Relaxed structures: Cmcm CaTi2O4(001) on Fm-3m Cu(111)

5 cells of CaTi2O4(001) on 13 of Cu(111), with [310] along [2-31]; the film is strained by +0.7% and −4.3% in the plane and +1.9% along its normal. The learned potential PET-MAD placed the film on the substrate, for up to three pairs of terminations. DFT then relaxed up to 6 Å on each side of the interface, with the rest of the substrate held and the rest of the film rigid, and the same atoms of each slab alone.

The interface (15 Ca, 78 Cu, 60 O and 30 Ti atoms), relaxed in r2SCAN+rVV10:
183
Lattice="-1.262 6.5574 0 -10.0957 -4.3716 0 0 0 40.32" pbc="T T F"
Cu -8.833 -3.648 6.756
Cu -10.095 -1.462 6.756
Cu -7.571 -1.462 6.756
Cu -5.047 -1.462 6.756
Cu -8.833 0.724 6.756
Cu -6.309 0.724 6.756
Cu -3.785 0.724 6.756
Cu -1.261 0.724 6.756
Cu -7.571 2.909 6.756
Cu -5.047 2.909 6.756
Cu -2.523 2.909 6.756
Cu -3.785 5.095 6.756
Cu -1.261 5.095 6.756
Cu -10.096 -2.92 8.784
Cu -7.572 -2.92 8.784
Cu -8.834 -0.734 8.784
Cu -6.31 -0.734 8.784
Cu -3.786 -0.734 8.784
Cu -10.096 1.452 8.784
Cu -7.572 1.452 8.784
Cu -5.048 1.452 8.784
Cu -2.524 1.452 8.784
Cu -6.31 3.638 8.784
Cu -3.786 3.638 8.784
Cu -1.262 3.638 8.784
Cu -2.524 5.824 8.784
Cu -10.091 -4.369 10.816
Cu -8.829 -2.184 10.816
Cu -6.305 -2.184 10.816
Cu -10.091 0.002 10.816
Cu -7.567 0.002 10.816
Cu -5.043 0.002 10.816
Cu -2.519 0.002 10.816
Cu -8.829 2.188 10.816
Cu -6.305 2.188 10.816
Cu -3.781 2.188 10.816
Cu -1.257 2.188 10.816
Cu -5.043 4.374 10.816
Cu -2.519 4.374 10.816
Cu -8.826 -3.642 12.867
Cu -10.091 -1.453 12.86
Cu -7.572 -1.456 12.859
Cu -5.046 -1.457 12.868
Cu -8.833 0.732 12.866
Cu -6.305 0.73 12.868
Cu -3.782 0.733 12.857
Cu -1.264 0.729 12.864
Cu -7.566 2.919 12.867
Cu -5.049 2.921 12.864
Cu -2.521 2.915 12.87
Cu -3.777 5.101 12.868
Cu -1.261 5.107 12.864
Cu -10.095 -2.925 14.879
Cu -7.557 -2.916 14.907
Cu -8.826 -0.723 14.905
Cu -6.319 -0.744 14.9
Cu -3.773 -0.733 14.885
Cu -10.095 1.457 14.912
Cu -7.569 1.453 14.899
Cu -5.034 1.464 14.895
Cu -2.528 1.45 14.914
Cu -6.309 3.646 14.926
Cu -3.787 3.637 14.906
Cu -1.251 3.644 14.893
Cu -2.517 5.829 14.925
Cu -8.841 -2.186 16.898
Cu -5.043 -0.009 16.873
Cu -6.286 2.172 16.931
Cu -1.238 2.176 16.917
Cu -2.506 4.348 16.941
Cu -10.086 -4.362 16.986
Cu -6.305 -2.19 17.016
Cu -10.076 0.009 16.955
Cu -7.545 0.009 16.983
Cu -2.527 -0.004 16.975
Cu -8.828 2.188 16.957
Cu -3.768 2.203 16.994
Cu -5.041 4.392 16.966
Ca -8.741 -3.065 19.669
Ca -4.961 -0.005 19.669
Ca -7.482 1.757 19.672
Ca -1.172 3.065 19.666
Ca -3.695 4.807 19.677
O -6.596 -2.614 20.085
O -9.127 -0.88 20.095
O -2.816 0.433 20.088
O -5.336 2.18 20.092
O -1.55 5.247 20.093
O -4.194 -1.75 21.308
O -6.72 0.001 21.308
O -0.409 1.311 21.307
O -9.241 1.75 21.307
O -2.931 3.059 21.307
Ti -6.206 -2.031 21.71
Ti -8.728 -0.281 21.708
Ti -2.419 1.029 21.705
Ti -4.942 2.776 21.709
Ti -1.156 5.838 21.711
O -8.062 -2.071 22.549
O -4.274 0.988 22.55
O -6.799 2.737 22.547
O -3.014 5.797 22.548
O -10.584 -0.322 22.551
Ti -9.997 -2.233 23.078
Ti -3.686 -0.922 23.077
Ti -6.21 0.827 23.078
Ti -8.734 2.576 23.078
Ti -2.424 3.886 23.078
O -5.655 -1.146 23.504
O -8.178 0.604 23.505
O -1.869 1.913 23.504
O -10.703 2.352 23.505
O -4.392 3.662 23.505
O -9.682 -1.762 24.947
Ca -7.471 -1.169 24.947
O -3.372 -0.45 24.947
Ca -1.161 0.143 24.947
Ca -9.995 0.58 24.947
O -5.896 1.299 24.947
Ca -3.685 1.892 24.947
O -8.42 3.047 24.947
Ca -6.209 3.64 24.947
O -2.11 4.359 24.947
O -5.678 -1.183 26.422
O -8.202 0.566 26.422
O -1.892 1.877 26.422
O -10.726 2.315 26.422
O -4.416 3.626 26.422
Ti -9.985 -2.225 26.842
Ti -3.675 -0.914 26.842
Ti -6.199 0.835 26.842
Ti -8.723 2.584 26.842
Ti -2.413 3.895 26.842
O -8.09 -2.136 27.506
O -10.614 -0.387 27.506
O -4.304 0.924 27.506
O -6.828 2.673 27.506
O -3.042 5.733 27.506
Ti -6.197 -2.045 28.165
Ti -8.721 -0.296 28.165
Ti -2.411 1.016 28.165
Ti -4.935 2.764 28.165
Ti -1.149 5.824 28.165
O -4.194 -1.778 28.585
O -6.717 -0.029 28.585
O -0.408 1.282 28.585
O -9.241 1.719 28.585
O -2.932 3.031 28.585
Ca -8.695 -3.083 30.019
O -6.495 -2.515 30.04
O -9.019 -0.766 30.04
Ca -4.909 -0.023 30.019
O -2.709 0.545 30.04
Ca -7.433 1.726 30.019
O -5.233 2.294 30.04
Ca -1.123 3.037 30.019
Ca -3.647 4.786 30.019
O -1.447 5.354 30.04
O -4.22 -1.803 31.429
O -6.744 -0.055 31.429
O -0.434 1.257 31.429
O -9.268 1.694 31.429
O -2.958 3.006 31.429
Ti -6.221 -2.071 31.973
Ti -8.745 -0.323 31.973
Ti -2.435 0.989 31.973
Ti -4.959 2.737 31.973
Ti -1.173 5.797 31.973
O -8.133 -2.207 32.526
O -10.657 -0.458 32.526
O -4.347 0.853 32.526
O -6.871 2.602 32.526
O -3.085 5.662 32.526
Ti -10.059 -2.378 33.069
Ti -3.749 -1.067 33.069
Ti -6.273 0.682 33.069
Ti -8.797 2.43 33.069
Ti -2.487 3.742 33.069
O -5.641 -1.13 33.643
O -8.165 0.619 33.643
O -1.855 1.93 33.643
O -10.689 2.367 33.643
O -4.38 3.679 33.643

The strained slab of Cmcm CaTi2O4(001) alone (15 Ca, 60 O and 30 Ti atoms), relaxed in r2SCAN+rVV10:
105
Lattice="-1.262 6.5574 0 -10.0957 -4.3716 0 0 0 26.88" pbc="T T F"
Ca -8.712 -3.04 6.528
Ca -4.926 0.02 6.528
Ca -7.45 1.769 6.528
Ca -1.14 3.08 6.528
Ca -3.664 4.829 6.528
O -6.573 -2.607 6.64
O -9.097 -0.858 6.64
O -2.787 0.453 6.64
O -5.311 2.202 6.64
O -1.525 5.262 6.64
O -4.213 -1.758 7.92
O -6.737 -0.01 7.92
O -0.427 1.302 7.92
O -9.261 1.739 7.92
O -2.951 3.05 7.92
Ti -6.222 -2.059 8.36
Ti -8.746 -0.311 8.36
Ti -2.436 1.001 8.36
Ti -4.96 2.749 8.36
Ti -1.174 5.809 8.36
O -8.093 -2.11 9.118
O -10.617 -0.362 9.118
O -4.307 0.95 9.118
O -6.831 2.699 9.118
O -3.045 5.759 9.118
Ti -10.008 -2.234 9.713
Ti -3.698 -0.922 9.713
Ti -6.222 0.826 9.713
Ti -8.746 2.575 9.713
Ti -2.436 3.886 9.713
O -5.68 -1.171 10.115
O -8.204 0.578 10.115
O -1.894 1.889 10.115
O -10.728 2.326 10.115
O -4.418 3.638 10.115
O -9.694 -1.767 11.582
Ca -7.483 -1.174 11.582
O -3.384 -0.455 11.582
Ca -1.174 0.138 11.582
Ca -10.008 0.575 11.582
O -5.908 1.293 11.582
Ca -3.698 1.886 11.582
O -8.432 3.042 11.582
Ca -6.222 3.635 11.582
O -2.122 4.353 11.582
O -5.691 -1.188 13.056
O -8.214 0.561 13.056
O -1.905 1.872 13.056
O -10.739 2.309 13.056
O -4.429 3.621 13.056
Ti -9.998 -2.23 13.476
Ti -3.688 -0.919 13.476
Ti -6.212 0.83 13.476
Ti -8.736 2.578 13.476
Ti -2.426 3.89 13.476
O -8.103 -2.141 14.14
O -10.627 -0.393 14.14
O -4.317 0.919 14.14
O -6.841 2.667 14.14
O -3.055 5.728 14.14
Ti -6.209 -2.05 14.8
Ti -8.733 -0.301 14.8
Ti -2.423 1.01 14.8
Ti -4.947 2.759 14.8
Ti -1.161 5.819 14.8
O -4.206 -1.783 15.22
O -6.73 -0.035 15.22
O -0.42 1.277 15.22
O -9.254 1.714 15.22
O -2.944 3.025 15.22
Ca -8.707 -3.088 16.654
O -6.508 -2.52 16.675
O -9.032 -0.771 16.675
Ca -4.921 -0.028 16.654
O -2.722 0.54 16.675
Ca -7.445 1.72 16.654
O -5.246 2.289 16.675
Ca -1.135 3.032 16.654
Ca -3.659 4.78 16.654
O -1.46 5.349 16.675
O -4.232 -1.809 18.064
O -6.756 -0.06 18.064
O -0.447 1.252 18.064
O -9.28 1.689 18.064
O -2.971 3 18.064
Ti -6.234 -2.077 18.608
Ti -8.758 -0.328 18.608
Ti -2.448 0.983 18.608
Ti -4.972 2.732 18.608
Ti -1.186 5.792 18.608
O -8.145 -2.212 19.161
O -10.669 -0.463 19.161
O -4.359 0.848 19.161
O -6.883 2.597 19.161
O -3.097 5.657 19.161
Ti -10.072 -2.384 19.703
Ti -3.762 -1.072 19.703
Ti -6.286 0.676 19.703
Ti -8.81 2.425 19.703
Ti -2.5 3.736 19.703
O -5.654 -1.135 20.278
O -8.178 0.613 20.278
O -1.868 1.925 20.278
O -10.702 2.362 20.278
O -4.392 3.674 20.278

The interface (15 Ca, 78 Cu, 60 O and 30 Ti atoms), relaxed in r2SCAN+rVV10:
183
Lattice="-1.262 6.5574 0 -10.0957 -4.3716 0 0 0 40.32" pbc="T T F"
Cu -8.833 -3.648 7.248
Cu -10.095 -1.462 7.248
Cu -7.571 -1.462 7.248
Cu -5.047 -1.462 7.248
Cu -8.833 0.724 7.248
Cu -6.309 0.724 7.248
Cu -3.785 0.724 7.248
Cu -1.261 0.724 7.248
Cu -7.571 2.909 7.248
Cu -5.047 2.909 7.248
Cu -2.523 2.909 7.248
Cu -3.785 5.095 7.248
Cu -1.261 5.095 7.248
Cu -10.096 -2.92 9.275
Cu -7.572 -2.92 9.275
Cu -8.834 -0.734 9.275
Cu -6.31 -0.734 9.275
Cu -3.786 -0.734 9.275
Cu -10.096 1.452 9.275
Cu -7.572 1.452 9.275
Cu -5.048 1.452 9.275
Cu -2.524 1.452 9.275
Cu -6.31 3.638 9.275
Cu -3.786 3.638 9.275
Cu -1.262 3.638 9.275
Cu -2.524 5.824 9.275
Cu -10.091 -4.369 11.308
Cu -8.829 -2.184 11.308
Cu -6.305 -2.184 11.308
Cu -10.091 0.002 11.308
Cu -7.567 0.002 11.308
Cu -5.043 0.002 11.308
Cu -2.519 0.002 11.308
Cu -8.829 2.188 11.308
Cu -6.305 2.188 11.308
Cu -3.781 2.188 11.308
Cu -1.257 2.188 11.308
Cu -5.043 4.374 11.308
Cu -2.519 4.374 11.308
Cu -7.566 -1.445 13.347
Cu -8.838 0.729 13.338
Cu -5.057 2.921 13.342
Cu -2.516 2.908 13.347
Cu -8.836 -3.64 13.367
Cu -10.086 -1.464 13.378
Cu -5.057 -1.454 13.358
Cu -6.295 0.721 13.364
Cu -3.779 0.745 13.356
Cu -1.265 0.736 13.365
Cu -7.569 2.909 13.351
Cu -3.775 5.105 13.354
Cu -1.265 5.096 13.36
Cu -3.78 -0.709 15.341
Cu -10.097 -2.941 15.439
Cu -7.552 -2.881 15.361
Cu -8.817 -0.719 15.404
Cu -10.097 1.435 15.395
Cu -7.562 1.428 15.359
Cu -5.04 1.484 15.397
Cu -6.332 3.64 15.409
Cu -3.778 3.625 15.352
Cu -1.262 3.617 15.391
Cu -2.512 5.849 15.416
Cu -6.309 -0.738 15.464
Cu -2.531 1.463 15.462
Cu -8.783 2.243 17.298
Cu -5.02 4.418 17.29
Cu -8.799 -2.204 17.417
Cu -10.112 -0.078 17.434
Cu -4.992 0.049 17.411
Cu -2.505 4.38 17.389
Cu -7.599 0.032 17.504
Cu -2.528 -0.044 17.492
Cu -11.29 2.129 17.507
Cu -6.321 2.162 17.451
Cu -3.828 2.228 17.517
Cu -1.244 2.17 17.512
Cu -6.276 -2.194 17.598
O -5.539 -1.654 19.522
O -7.995 0.116 19.533
O -1.698 1.455 19.511
O -10.59 1.902 19.526
O -4.204 3.131 19.518
Ti -9.804 -2.7 19.812
Ti -3.509 -1.408 19.805
Ti -6.016 0.34 19.803
Ti -8.533 2.112 19.803
Ti -2.231 3.415 19.81
O -6.671 2.16 20.647
O -7.952 -2.647 20.685
O -10.468 -0.883 20.671
O -4.166 0.405 20.684
O -2.906 5.22 20.678
Ti -6.001 -2.482 21.168
Ti -8.516 -0.718 21.169
Ti -2.213 0.591 21.153
Ti -11.048 1.036 21.161
Ti -4.732 2.336 21.164
O -6.548 -0.489 21.611
O -0.251 0.838 21.611
O -9.076 1.271 21.591
O -2.764 2.575 21.608
O -5.287 4.318 21.595
Ca -8.514 -3.511 23.019
Ca -4.723 -0.45 23.018
Ca -7.25 1.294 23.02
Ca -0.941 2.612 23.021
Ca -3.462 4.362 23.018
O -8.829 -1.177 23.096
O -2.519 0.131 23.091
O -5.044 1.879 23.1
O -7.569 3.619 23.104
O -1.256 4.947 23.096
O -6.511 -0.435 24.518
O -0.202 0.877 24.518
O -9.035 1.314 24.518
O -2.725 2.625 24.518
O -5.249 4.374 24.518
Ti -5.99 -2.45 24.941
Ti -8.514 -0.701 24.941
Ti -2.204 0.61 24.941
Ti -11.038 1.047 24.941
Ti -4.728 2.359 24.941
O -7.885 -2.541 25.601
O -10.409 -0.792 25.601
O -4.099 0.519 25.601
O -6.623 2.268 25.601
O -2.837 5.328 25.601
Ti -9.778 -2.631 26.263
Ti -3.469 -1.319 26.263
Ti -5.992 0.429 26.263
Ti -8.517 2.178 26.263
Ti -2.207 3.489 26.263
O -5.472 -1.588 26.683
O -7.996 0.161 26.683
O -1.686 1.472 26.683
O -10.52 1.91 26.683
O -4.21 3.221 26.683
O -9.476 -2.167 28.157
Ca -7.265 -1.575 28.157
O -3.166 -0.856 28.157
Ca -0.956 -0.263 28.157
Ca -9.79 0.174 28.157
O -5.69 0.893 28.157
Ca -3.48 1.486 28.157
O -8.214 2.641 28.157
Ca -6.004 3.234 28.157
O -1.904 3.953 28.157
O -5.468 -1.587 29.618
O -7.992 0.162 29.618
O -1.683 1.473 29.618
O -10.516 1.91 29.618
O -4.207 3.222 29.618
Ti -9.78 -2.634 30.017
Ti -3.47 -1.322 30.017
Ti -5.994 0.426 30.017
Ti -8.518 2.175 30.017
Ti -2.208 3.486 30.017
O -7.885 -2.536 30.678
O -10.409 -0.788 30.678
O -4.099 0.524 30.678
O -6.623 2.272 30.678
O -2.837 5.332 30.678
Ti -5.997 -2.448 31.378
Ti -8.521 -0.699 31.378
Ti -2.211 0.612 31.378
Ti -11.044 1.05 31.378
Ti -4.735 2.361 31.378
O -6.512 -0.411 31.813
O -0.202 0.9 31.813
O -9.036 1.337 31.813
O -2.726 2.649 31.813
O -5.25 4.397 31.813
Ca -8.459 -3.409 33.131
O -8.851 -1.239 33.127
Ca -4.673 -0.349 33.131
O -2.541 0.072 33.127
Ca -7.197 1.399 33.131
O -5.065 1.821 33.127
Ca -0.887 2.711 33.131
O -7.589 3.57 33.127
Ca -3.411 4.459 33.131
O -1.279 4.881 33.127

The strained slab of Cmcm CaTi2O4(001) alone (15 Ca, 60 O and 30 Ti atoms), relaxed in r2SCAN+rVV10:
105
Lattice="-1.262 6.5574 0 -10.0957 -4.3716 0 0 0 26.88" pbc="T T F"
O -5.438 -1.542 6.595
O -7.962 0.207 6.595
O -1.652 1.518 6.595
O -10.486 1.955 6.595
O -4.176 3.267 6.595
Ti -9.852 -2.782 7.152
Ti -3.542 -1.471 7.152
Ti -6.066 0.278 7.152
Ti -8.59 2.026 7.152
Ti -2.28 3.338 7.152
O -7.923 -2.617 7.73
O -10.447 -0.868 7.73
O -4.137 0.443 7.73
O -6.661 2.192 7.73
O -2.875 5.252 7.73
Ti -6.013 -2.492 8.274
Ti -8.537 -0.743 8.274
Ti -2.228 0.568 8.274
Ti -11.061 1.006 8.274
Ti -4.751 2.317 8.274
O -6.541 -0.465 8.811
O -0.231 0.846 8.811
O -9.065 1.283 8.811
O -2.755 2.595 8.811
O -5.279 4.343 8.811
Ca -8.498 -3.499 10.222
O -8.823 -1.184 10.212
Ca -4.712 -0.439 10.222
O -2.514 0.127 10.212
Ca -7.236 1.309 10.222
O -5.037 1.876 10.212
Ca -0.926 2.621 10.222
O -7.561 3.625 10.212
Ca -3.45 4.369 10.222
O -1.252 4.936 10.212
O -6.511 -0.44 11.662
O -0.201 0.871 11.662
O -9.035 1.309 11.662
O -2.725 2.62 11.662
O -5.249 4.369 11.662
Ti -5.989 -2.455 12.085
Ti -8.513 -0.707 12.085
Ti -2.203 0.605 12.085
Ti -11.037 1.042 12.085
Ti -4.727 2.354 12.085
O -7.885 -2.546 12.745
O -10.409 -0.797 12.745
O -4.099 0.514 12.745
O -6.623 2.263 12.745
O -2.837 5.323 12.745
Ti -9.778 -2.636 13.407
Ti -3.468 -1.325 13.407
Ti -5.992 0.424 13.407
Ti -8.516 2.173 13.407
Ti -2.206 3.484 13.407
O -5.472 -1.593 13.827
O -7.996 0.156 13.827
O -1.686 1.467 13.827
O -10.519 1.904 13.827
O -4.21 3.216 13.827
O -9.476 -2.173 15.3
Ca -7.265 -1.58 15.301
O -3.166 -0.861 15.3
Ca -0.955 -0.268 15.301
Ca -9.789 0.169 15.301
O -5.69 0.887 15.3
Ca -3.479 1.48 15.301
O -8.214 2.636 15.3
Ca -6.003 3.229 15.301
O -1.904 3.948 15.3
O -5.468 -1.592 16.762
O -7.992 0.157 16.762
O -1.682 1.468 16.762
O -10.516 1.905 16.762
O -4.206 3.217 16.762
Ti -9.779 -2.639 17.161
Ti -3.47 -1.327 17.161
Ti -5.994 0.421 17.161
Ti -8.518 2.17 17.161
Ti -2.208 3.481 17.161
O -7.885 -2.541 17.822
O -10.408 -0.793 17.822
O -4.099 0.519 17.822
O -6.623 2.267 17.822
O -2.837 5.327 17.822
Ti -5.996 -2.453 18.522
Ti -8.52 -0.704 18.522
Ti -2.21 0.607 18.522
Ti -11.044 1.044 18.522
Ti -4.734 2.356 18.522
O -6.512 -0.416 18.957
O -0.202 0.895 18.957
O -9.036 1.332 18.957
O -2.726 2.644 18.957
O -5.25 4.392 18.957
Ca -8.459 -3.415 20.274
O -8.851 -1.244 20.271
Ca -4.673 -0.355 20.274
O -2.541 0.067 20.271
Ca -7.197 1.394 20.274
O -5.065 1.816 20.271
Ca -0.887 2.706 20.274
O -7.589 3.565 20.271
Ca -3.411 4.454 20.274
O -1.279 4.876 20.271
